Relaxed structures from a DFT study of Mn on Ga's site at the As core of the 30° Shockley partial in GaAs (F-43m)

They can include metastable forms and reference structures, such as a clean host or a free molecule. Learned potentials proposed many of the starting structures, and made any amorphous part.

The defect in the dipole's cell (As288Ga287Mn, charge -3, net moment 5 μB), relaxed in r2SCAN:
576
Lattice="21.4436 -19.6645 0.9696 20.3312 19.6645 -0.8532 0 0 16.0337" pbc="T T T"
As 12.502 9.416 -0.366
Ga 28.729 10.242 -0.282
As 17.189 6.125 -0.189
As 24.153 6.125 -0.152
Ga 19.505 6.936 -0.154
Ga 26.458 6.945 -0.204
As 19.489 9.392 -0.164
As 26.432 9.395 -0.206
Ga 14.828 10.219 -0.237
Ga 21.805 10.21 -0.156
As 14.858 12.681 -0.207
Ga 24.215 3.673 -0.1
As 21.812 12.664 -0.118
Ga 17.188 13.488 -0.131
Ga 24.126 13.488 -0.143
As 24.157 15.939 -0.066
Ga 15.143 0.396 0.038
As 17.249 15.943 -0.043
Ga 19.58 16.776 -0.013
As 12.882 -0.435 0.069
Ga 26.859 -2.857 0.234
Ga 12.951 -2.882 0.264
As 31.642 -3.582 0.393
Ga 10.732 -6.246 0.471
Ga 31.623 -6.066 0.491
As 10.717 -3.843 0.472
As 8.401 -6.994 0.606
Ga 6.131 -2.878 0.746
Ga 33.999 -2.807 0.861
As 6.21 -0.424 0.94
Ga 3.959 0.418 0.981
As 41.198 -0.426 1.111
Ga 38.92 0.41 1.166
As 4.208 2.872 1.215
Ga 6.585 3.647 1.24
As 34.159 -0.364 1.281
As 6.654 6.125 1.364
Ga 34.489 3.747 1.507
As 34.53 6.187 1.538
Ga 9.004 6.94 1.514
Ga 11.327 10.254 1.608
As 11.476 2.755 1.716
As 32.188 2.997 1.675
As 13.68 6.112 1.705
Ga 29.909 7.003 1.673
As 29.895 9.439 1.697
Ga 13.741 3.639 1.821
Ga 27.677 3.683 1.849
As 27.623 6.138 1.791
Ga 15.998 6.933 1.798
As 15.999 9.396 1.78
As 22.964 9.39 1.844
Ga 18.322 10.209 1.837
Ga 25.273 10.21 1.808
As 25.271 12.656 1.843
As 9.53 -0.601 1.94
As 18.433 2.854 1.902
As 25.381 2.858 1.908
Ga 20.738 3.668 1.914
As 20.679 6.122 1.858
Ga 22.989 6.938 1.852
As 18.341 12.667 1.875
Ga 20.662 13.488 1.896
As 23.22 -0.42 2.045
As 30.04 -0.406 1.953
Ga 18.573 0.403 2.048
Ga 25.517 0.405 2.007
As 20.712 15.942 1.981
Ga 23.032 16.778 1.964
As 16.287 -0.42 2.076
Ga 11.731 0.359 2.087
As 18.723 -16.79 2.21
Ga 21.039 -15.962 2.179
As 21.044 -3.688 2.185
Ga 16.398 -2.87 2.201
Ga 23.354 -2.872 2.188
As 21.11 -13.506 2.251
Ga 16.502 -12.67 2.311
Ga 23.436 -12.691 2.261
As 16.507 -10.222 2.332
As 23.455 -10.232 2.288
Ga 18.816 -9.407 2.288
Ga 25.783 -9.419 2.332
As 18.793 -6.956 2.269
As 25.77 -6.959 2.304
Ga 14.158 -6.15 2.336
Ga 21.103 -6.14 2.253
As 14.109 -3.703 2.274
As 28.05 -3.676 2.282
Ga 30.371 -2.819 2.319
Ga 28.094 -6.133 2.375
Ga 32.167 0.657 2.376
As 30.445 -10.243 2.484
Ga 11.884 -9.438 2.457
As 11.87 -7.006 2.477
As 32.793 -6.93 2.533
Ga 9.558 -2.951 2.457
Ga 7.246 -6.186 2.631
As 7.259 -3.755 2.7
Ga 35.134 -6.149 2.755
As 35.189 -3.691 2.844
Ga 37.545 -2.891 2.941
Ga 7.547 0.393 2.922
As 2.819 -0.423 2.974
Ga 0.544 0.416 3.036
As 37.781 -0.438 3.154
Ga 35.502 0.365 3.249
As 7.803 2.84 3.268
As 35.613 2.853 3.462
Ga 10.207 3.565 3.6
As 10.164 6.066 3.568
Ga 33.381 6.996 3.561
As 12.494 9.402 3.641
Ga 31.082 3.852 3.689
As 31.051 6.265 3.681
Ga 12.487 6.917 3.682
Ga 28.741 10.232 3.725
As 28.84 2.864 3.841
As 17.191 6.123 3.818
Ga 26.463 6.953 3.802
As 19.491 9.393 3.843
As 26.435 9.401 3.801
Ga 14.822 10.215 3.771
As 14.847 12.681 3.804
As 14.959 2.842 3.853
As 21.916 2.853 3.93
Ga 17.262 3.666 3.898
Ga 24.215 3.672 3.907
As 24.159 6.126 3.854
Ga 19.506 6.937 3.855
Ga 21.807 10.212 3.853
As 21.819 12.667 3.889
Ga 17.179 13.486 3.882
Ga 24.135 13.493 3.865
As 24.178 15.946 3.939
Ga 22.053 0.401 4.037
Ga 28.911 0.384 3.977
As 17.235 15.943 3.977
Ga 19.567 16.775 4
As 12.823 -0.464 4.134
As 19.761 -0.419 4.055
As 26.627 -0.42 4.054
Ga 15.103 0.391 4.066
As 22.175 -16.786 4.178
Ga 17.576 -15.967 4.233
Ga 24.512 -15.964 4.19
As 17.573 -3.691 4.207
As 24.532 -3.693 4.216
Ga 19.872 -2.87 4.178
As 17.643 -13.508 4.298
As 24.592 -13.504 4.267
Ga 19.956 -12.688 4.264
Ga 26.937 -12.704 4.323
As 19.971 -10.231 4.289
As 26.955 -10.233 4.35
Ga 15.351 -9.407 4.346
Ga 22.289 -9.416 4.287
As 15.328 -6.962 4.331
As 22.27 -6.96 4.267
Ga 17.63 -6.14 4.273
Ga 24.59 -6.147 4.293
Ga 12.95 -2.902 4.288
Ga 26.847 -2.864 4.25
As 13.051 -10.236 4.437
As 29.296 -6.927 4.409
As 31.656 -3.581 4.398
Ga 29.287 -9.404 4.459
Ga 10.702 -6.166 4.484
Ga 31.628 -6.067 4.498
As 10.664 -3.725 4.487
As 8.398 -6.994 4.615
Ga 6.166 -2.889 4.743
Ga 34.036 -2.846 4.854
As 6.319 -0.429 4.892
Ga 32.25 0.652 4.859
Ga 4.037 0.412 4.963
As 41.152 -0.425 5.138
Ga 38.867 0.411 5.208
As 4.247 2.872 5.207
As 34.37 -0.432 5.277
Ga 6.619 3.663 5.266
As 6.651 6.132 5.371
Ga 34.508 3.752 5.483
As 34.537 6.19 5.542
Ga 9 6.911 5.542
As 32.224 2.976 5.638
Ga 11.328 10.248 5.618
As 11.401 2.793 5.703
As 13.681 6.111 5.722
Ga 29.905 7.012 5.713
As 29.894 9.444 5.72
Ga 13.726 3.641 5.808
Ga 27.669 3.688 5.827
As 27.618 6.142 5.8
Ga 16.005 6.93 5.807
As 15.998 9.393 5.786
Ga 18.323 10.206 5.844
Ga 25.274 10.208 5.818
As 30.239 -0.349 5.947
As 18.448 2.853 5.919
As 25.376 2.858 5.917
Ga 20.751 3.669 5.928
As 20.682 6.123 5.866
Ga 22.992 6.938 5.858
As 22.964 9.39 5.852
As 18.344 12.663 5.88
As 25.268 12.654 5.855
Ga 20.665 13.487 5.901
Ga 18.593 0.401 6.044
Ga 25.481 0.404 6.042
As 20.719 15.942 5.982
Ga 23.04 16.782 5.964
As 16.312 -0.426 6.066
As 23.196 -0.423 6.067
Ga 11.598 0.361 6.096
As 18.711 -16.789 6.224
Ga 21.031 -15.962 6.192
As 21.041 -3.689 6.197
Ga 16.406 -2.876 6.205
Ga 23.349 -2.874 6.199
As 21.107 -13.504 6.261
Ga 16.507 -12.667 6.315
Ga 23.434 -12.686 6.271
As 16.508 -10.22 6.341
As 23.455 -10.226 6.296
Ga 18.816 -9.406 6.297
Ga 25.785 -9.415 6.341
As 18.791 -6.956 6.28
As 25.778 -6.952 6.312
Ga 14.165 -6.159 6.343
Ga 21.101 -6.141 6.263
As 14.12 -3.715 6.284
As 28.073 -3.656 6.288
Ga 30.399 -2.782 6.318
Ga 28.104 -6.119 6.383
As 30.451 -10.266 6.484
Ga 11.884 -9.44 6.45
As 11.873 -7.009 6.452
As 32.788 -6.935 6.543
Ga 7.242 -6.19 6.643
Ga 9.543 -2.967 6.557
As 7.244 -3.758 6.725
Ga 35.128 -6.151 6.774
As 35.172 -3.69 6.878
As 2.85 -0.418 6.948
Ga 37.523 -2.881 6.959
As 9.577 -0.604 7.018
Ga 0.572 0.416 7.015
Ga 7.401 0.399 6.96
As 37.696 -0.421 7.203
Ga 35.405 0.443 7.335
As 7.767 2.836 7.299
As 35.593 2.901 7.481
Ga 10.164 3.57 7.632
As 10.157 6.065 7.595
Ga 33.377 6.988 7.567
Ga 31.083 3.731 7.676
As 31.071 6.181 7.679
Ga 12.486 6.917 7.7
As 12.492 9.4 7.651
Ga 28.73 10.241 7.735
As 14.944 2.84 7.849
As 28.811 2.888 7.839
As 17.193 6.126 7.828
Ga 26.459 6.945 7.813
As 26.432 9.394 7.811
Ga 14.825 10.207 7.78
As 14.853 12.671 7.81
Ga 28.996 0.443 7.911
As 21.922 2.851 7.943
Ga 17.25 3.669 7.896
Ga 24.22 3.674 7.918
As 24.154 6.126 7.865
Ga 19.51 6.937 7.863
As 19.49 9.393 7.853
Ga 21.806 10.211 7.861
As 21.814 12.666 7.898
Ga 17.184 13.483 7.886
Ga 24.128 13.491 7.874
As 24.161 15.943 7.95
As 26.697 -0.406 8.031
As 17.246 15.939 7.973
Ga 19.578 16.773 8.002
As 12.895 -0.442 8.093
As 19.743 -0.421 8.074
Ga 15.157 0.388 8.059
Ga 22.034 0.398 8.057
As 22.192 -16.786 8.176
Ga 17.573 -15.96 8.246
Ga 24.533 -15.965 8.187
As 17.568 -3.692 8.22
As 24.54 -3.685 8.222
Ga 19.867 -2.872 8.189
As 17.64 -13.502 8.308
As 24.594 -13.504 8.271
Ga 19.955 -12.684 8.273
Ga 26.936 -12.705 8.34
As 19.972 -10.228 8.297
Ga 22.29 -9.412 8.296
As 15.322 -6.969 8.344
As 22.274 -6.956 8.274
Ga 17.624 -6.142 8.284
Ga 24.594 -6.142 8.298
Ga 12.955 -2.893 8.286
Ga 26.857 -2.854 8.251
As 13.039 -10.234 8.446
As 26.955 -10.235 8.358
Ga 15.345 -9.415 8.356
As 29.294 -6.937 8.414
As 31.641 -3.585 8.409
Ga 29.29 -9.417 8.463
Ga 10.735 -6.251 8.49
Ga 31.623 -6.069 8.508
As 10.718 -3.846 8.493
As 8.402 -6.995 8.623
Ga 6.137 -2.869 8.759
Ga 33.997 -2.809 8.878
As 6.218 -0.409 8.949
Ga 3.96 0.42 8.993
As 41.195 -0.428 9.124
Ga 38.917 0.41 9.181
As 4.228 2.876 9.225
As 34.158 -0.366 9.298
Ga 6.606 3.66 9.306
As 6.645 6.131 9.39
Ga 34.487 3.747 9.524
As 34.529 6.186 9.555
Ga 8.995 6.916 9.572
Ga 11.328 10.248 9.63
As 11.412 2.792 9.698
As 32.187 2.996 9.692
As 13.683 6.117 9.734
Ga 29.91 7.003 9.69
As 29.896 9.439 9.714
Ga 13.726 3.65 9.812
As 27.623 6.138 9.809
Ga 16.007 6.933 9.818
As 15.998 9.395 9.799
Ga 25.273 10.209 9.825
As 18.439 2.853 9.92
As 25.383 2.858 9.927
Ga 20.744 3.668 9.932
Ga 27.678 3.683 9.867
As 20.68 6.122 9.876
Ga 22.99 6.939 9.869
As 22.964 9.39 9.861
Ga 18.322 10.208 9.854
As 18.34 12.666 9.892
As 25.27 12.656 9.86
Ga 20.661 13.487 9.913
As 9.512 -0.609 9.977
As 30.04 -0.406 9.969
Ga 25.518 0.405 10.025
As 20.71 15.941 9.996
Ga 23.03 16.778 9.978
As 16.291 -0.422 10.098
As 23.222 -0.421 10.063
Ga 11.705 0.358 10.077
Ga 18.577 0.401 10.066
As 18.72 -16.79 10.223
Ga 21.035 -15.961 10.189
As 21.045 -3.688 10.204
Ga 16.401 -2.872 10.219
Ga 23.355 -2.872 10.205
As 21.109 -13.504 10.266
Ga 16.502 -12.671 10.328
Ga 23.435 -12.688 10.278
As 23.453 -10.229 10.303
Ga 18.816 -9.407 10.305
Ga 25.781 -9.418 10.349
As 18.794 -6.956 10.287
As 25.769 -6.958 10.32
Ga 21.104 -6.141 10.271
As 14.113 -3.708 10.293
As 28.05 -3.676 10.297
Ga 30.37 -2.819 10.335
As 16.507 -10.223 10.35
Ga 14.16 -6.154 10.354
Ga 28.094 -6.133 10.389
Ga 32.167 0.656 10.394
As 30.449 -10.263 10.495
Ga 11.884 -9.439 10.475
As 11.871 -7.008 10.497
As 32.792 -6.935 10.549
Ga 9.557 -2.96 10.482
Ga 7.244 -6.186 10.647
As 7.255 -3.755 10.715
Ga 35.133 -6.153 10.772
As 35.188 -3.693 10.86
Ga 37.545 -2.893 10.957
As 2.815 -0.423 10.984
Ga 0.541 0.415 11.046
Ga 7.53 0.394 10.955
As 37.781 -0.439 11.17
Ga 35.502 0.364 11.265
As 7.79 2.836 11.319
As 35.614 2.853 11.478
As 10.159 6.067 11.61
Ga 33.382 6.995 11.578
Ga 10.193 3.565 11.653
Ga 31.083 3.852 11.707
As 31.052 6.265 11.698
Ga 12.484 6.919 11.715
As 12.493 9.403 11.662
Ga 28.74 10.234 11.741
As 17.189 6.123 11.839
Ga 26.463 6.954 11.819
As 26.435 9.402 11.818
Ga 14.822 10.215 11.791
As 14.847 12.681 11.821
As 14.941 2.846 11.852
As 21.916 2.853 11.948
As 28.841 2.864 11.859
Ga 17.249 3.665 11.901
Ga 24.216 3.672 11.925
As 24.159 6.126 11.871
Ga 19.505 6.936 11.872
As 19.49 9.392 11.86
Ga 21.805 10.21 11.869
As 21.816 12.664 11.906
Ga 17.179 13.487 11.9
Ga 24.131 13.489 11.881
Ga 28.912 0.384 11.994
As 17.235 15.943 11.993
As 24.17 15.94 11.955
Ga 19.567 16.775 12.017
As 12.806 -0.448 12.139
As 19.761 -0.419 12.074
As 26.628 -0.42 12.071
Ga 15.089 0.395 12.077
Ga 22.053 0.4 12.055
As 22.17 -16.786 12.183
Ga 17.576 -15.967 12.248
Ga 24.503 -15.96 12.193
As 17.574 -3.691 12.226
As 24.532 -3.693 12.233
Ga 19.872 -2.87 12.195
As 17.643 -13.508 12.314
As 24.589 -13.501 12.282
Ga 19.956 -12.688 12.28
As 19.971 -10.231 12.306
Ga 22.289 -9.416 12.305
As 15.328 -6.962 12.349
As 22.27 -6.96 12.285
Ga 17.63 -6.14 12.29
Ga 24.59 -6.147 12.309
Ga 12.945 -2.89 12.294
Ga 26.848 -2.865 12.267
Ga 26.933 -12.698 12.358
As 26.954 -10.228 12.365
Ga 15.351 -9.407 12.364
As 29.297 -6.928 12.418
As 31.657 -3.581 12.414
As 13.051 -10.237 12.455
Ga 29.288 -9.404 12.47
Ga 10.701 -6.164 12.503
Ga 31.628 -6.066 12.514
As 10.664 -3.723 12.511
As 8.397 -6.992 12.631
Ga 6.156 -2.899 12.759
Ga 34.037 -2.845 12.871
As 6.297 -0.445 12.908
Ga 32.251 0.652 12.875
Ga 4.022 0.411 12.976
As 41.154 -0.425 13.153
Ga 38.868 0.41 13.223
As 4.208 2.873 13.209
As 34.371 -0.431 13.294
Ga 6.565 3.658 13.303
As 6.654 6.133 13.391
Ga 34.51 3.752 13.501
As 34.538 6.19 13.559
Ga 9.006 6.935 13.592
Ga 11.326 10.255 13.639
As 11.383 2.819 13.727
As 32.226 2.976 13.655
As 13.674 6.109 13.747
Ga 29.904 7.013 13.73
As 29.894 9.445 13.737
Ga 13.693 3.631 13.807
Ga 27.669 3.688 13.845
As 27.618 6.142 13.817
Ga 15.994 6.93 13.825
As 15.998 9.394 13.805
Ga 25.273 10.208 13.835
As 18.436 2.854 13.929
As 25.375 2.858 13.935
Ga 20.741 3.668 13.941
As 20.68 6.122 13.883
Ga 22.99 6.937 13.875
As 22.963 9.389 13.869
Ga 18.321 10.206 13.861
As 18.344 12.663 13.897
As 25.267 12.654 13.872
Ga 20.664 13.487 13.919
As 30.24 -0.349 13.964
As 20.717 15.941 13.999
Ga 23.038 16.781 13.982
As 16.302 -0.421 14.079
As 23.195 -0.423 14.085
Ga 11.582 0.402 14.102
Ga 18.585 0.403 14.057
Ga 25.481 0.404 14.06
As 18.712 -16.79 14.238
Ga 21.032 -15.962 14.205
As 21.041 -3.689 14.215
Ga 16.402 -2.871 14.219
Ga 23.349 -2.874 14.216
As 21.106 -13.505 14.277
Ga 16.508 -12.667 14.333
Ga 23.433 -12.687 14.289
As 23.457 -10.227 14.313
Ga 18.817 -9.406 14.315
As 18.792 -6.955 14.298
As 25.778 -6.95 14.329
Ga 21.102 -6.141 14.281
As 14.115 -3.707 14.295
As 28.074 -3.656 14.303
Ga 30.399 -2.782 14.334
As 16.509 -10.22 14.359
Ga 25.786 -9.413 14.36
Ga 14.162 -6.152 14.357
Ga 28.106 -6.12 14.397
As 30.446 -10.247 14.494
Ga 11.884 -9.439 14.467
As 11.872 -7.008 14.469
As 32.789 -6.929 14.559
Ga 9.538 -2.948 14.577
Ga 7.241 -6.188 14.66
As 7.242 -3.757 14.742
Ga 35.129 -6.148 14.792
As 35.174 -3.688 14.895
Ga 37.525 -2.879 14.976
As 9.553 -0.58 15.017
As 2.847 -0.42 14.968
Ga 0.571 0.415 15.033
Ga 7.352 0.406 14.975
As 37.699 -0.419 15.22
As 7.709 2.813 15.273
Ga 35.407 0.443 15.352
As 35.597 2.901 15.498
As 10.158 6.083 15.601
Ga 33.377 6.989 15.584
Mn 10.108 3.546 15.737
Ga 31.084 3.731 15.692
As 31.071 6.182 15.696
Ga 12.456 6.936 15.711
Ga 28.996 0.443 15.928
As 14.932 2.845 15.86
As 28.812 2.887 15.856
Ga 17.236 3.667 15.909
As 26.697 -0.408 16.047
As 21.915 2.851 15.958
As 19.737 -0.419 16.088
Ga 22.03 0.398 16.072
As 22.184 -16.787 16.194
Ga 24.522 -15.968 16.206
As 17.564 -3.689 16.235
As 24.541 -3.685 16.239
Ga 19.864 -2.87 16.205
Ga 17.577 -15.96 16.264
As 17.641 -13.503 16.325
As 24.594 -13.506 16.288
Ga 19.956 -12.686 16.291
As 19.974 -10.229 16.315
Ga 22.292 -9.413 16.314
As 22.275 -6.957 16.292
Ga 17.623 -6.14 16.3
Ga 24.595 -6.142 16.316
Ga 26.938 -12.705 16.356
As 26.956 -10.233 16.375
Ga 15.344 -9.411 16.372
As 15.32 -6.964 16.359
As 29.294 -6.93 16.431
As 13.039 -10.234 16.462
Ga 29.29 -9.408 16.479
